Relaxed structures from a DFT study of these cases:
- solid Au(PF3)Cl; molecular crystal, 4 formula units per primitive cell
- gaseous Au(PF3)Cl; 4 formula units per primitive cell

They can include metastable forms, forms that only their symmetry keeps from distorting, and reference structures, such as a clean host or a free molecule. Many lattices were held, and may come from another functional.

The crystal (Au(PF3)Cl), relaxed in rev-vdW-DF2 with the lattice free:
{"group": "Pnma", "cell": {"a": 18.364, "b": 5.35, "c": 4.644}, "sites": [["Au", "4c", 0.0314, 0.25, 0.3521], ["Cl", "4c", 0.0806, 0.75, 0.8686], ["F", "4c", 0.1702, 0.25, 0.8143], ["F", "8d", 0.1935, 0.027, 0.3793], ["P", "4c", 0.1461, 0.25, 0.4915]]}

A free molecule (1 Au, 1 Cl, 3 F and 1 P atoms), relaxed in rev-vdW-DF2:
6
pbc="F F F"
F -0.138 1.504 -1.332
F 1.262 1.447 0.607
F 1.629 -0.101 -1.18
Cl -2.305 -2.387 1.595
Au -0.904 -0.936 0.625
P 0.456 0.472 -0.315
